Relaxed structures: Zr2GeAsTe2

In Zr2GeAsTe2, every As atom was replaced by P, Sb or Bi. Each began in the structure of Zr2GeAsTe2, and the atoms and the lattice relaxed within its symmetry.

Zr2GeAsTe2 (P-4m2), relaxed in r2SCAN+D3(BJ) (VASP):
{"group": "P-4m2", "cell": {"a": 3.896, "c": 8.597}, "sites": [["As", "1b", 0.5, 0.5, 0], ["Ge", "1a", 0, 0, 0], ["Te", "2g", 0, 0.5, 0.3752], ["Zr", "2g", 0, 0.5, 0.7588]]}

Zr2GeAsTe2 (P-4m2), relaxed in LDA (GPAW):
{"group": "P-4m2", "cell": {"a": 3.838, "c": 8.43}, "sites": [["As", "1b", 0.5, 0.5, 0], ["Ge", "1a", 0, 0, 0], ["Te", "2g", 0, 0.5, 0.3784], ["Zr", "2g", 0, 0.5, 0.7554]]}

Zr2GePTe2 (P-4m2), relaxed in rev-vdW-DF2 (VASP) (doubtful: two programs disagree under rev-vdW-DF2):
{"group": "P-4m2", "cell": {"a": 3.727, "c": 9.861}, "sites": [["Ge", "1a", 0, 0, 0], ["P", "1b", 0.5, 0.5, 0], ["Te", "2g", 0, 0.5, 0.3487], ["Zr", "2g", 0, 0.5, 0.7915]]}

Zr2GeSbTe2 (P-4m2), relaxed in rev-vdW-DF2 (VASP):
{"group": "P-4m2", "cell": {"a": 4.024, "c": 8.623}, "sites": [["Ge", "1a", 0, 0, 0], ["Sb", "1b", 0.5, 0.5, 0], ["Te", "2g", 0, 0.5, 0.3784], ["Zr", "2g", 0, 0.5, 0.7463]]}

Zr2GeBiTe2 (P-4m2), relaxed in rev-vdW-DF2 (VASP):
{"group": "P-4m2", "cell": {"a": 4.091, "c": 8.614}, "sites": [["Bi", "1b", 0.5, 0.5, 0], ["Ge", "1a", 0, 0, 0], ["Te", "2g", 0, 0.5, 0.3783], ["Zr", "2g", 0, 0.5, 0.7393]]}

Zr2GeBiTe2 (P-4m2), relaxed in LDA (GPAW):
{"group": "P-4m2", "cell": {"a": 4.009, "c": 8.478}, "sites": [["Bi", "1b", 0.5, 0.5, 0], ["Ge", "1a", 0, 0, 0], ["Te", "2g", 0, 0.5, 0.3792], ["Zr", "2g", 0, 0.5, 0.7391]]}

Zr2GeBiTe2 (P-4m2), relaxed in vdW-DF2 (SIESTA):
{"group": "P-4m2", "cell": {"a": 4.291, "c": 8.972}, "sites": [["Bi", "1b", 0.5, 0.5, 0], ["Ge", "1a", 0, 0, 0], ["Te", "2g", 0, 0.5, 0.3759], ["Zr", "2g", 0, 0.5, 0.7401]]}

Zr2GePTe2 (P-4m2), held on the lattice of Zr2GeAsTe2, relaxed in r2SCAN+D3(BJ) (VASP):
{"group": "P-4m2", "cell": {"a": 3.896, "c": 8.594}, "sites": [["Ge", "1a", 0, 0, 0], ["P", "1b", 0.5, 0.5, 0], ["Te", "2g", 0, 0.5, 0.3712], ["Zr", "2g", 0, 0.5, 0.7656]]}

Zr2GePTe2 (P-4m2), held on the lattice of Zr2GeAsTe2, relaxed in rev-vdW-DF2 (VASP):
{"group": "P-4m2", "cell": {"a": 3.918, "c": 8.573}, "sites": [["Ge", "1a", 0, 0, 0], ["P", "1b", 0.5, 0.5, 0], ["Te", "2g", 0, 0.5, 0.3743], ["Zr", "2g", 0, 0.5, 0.7631]]}
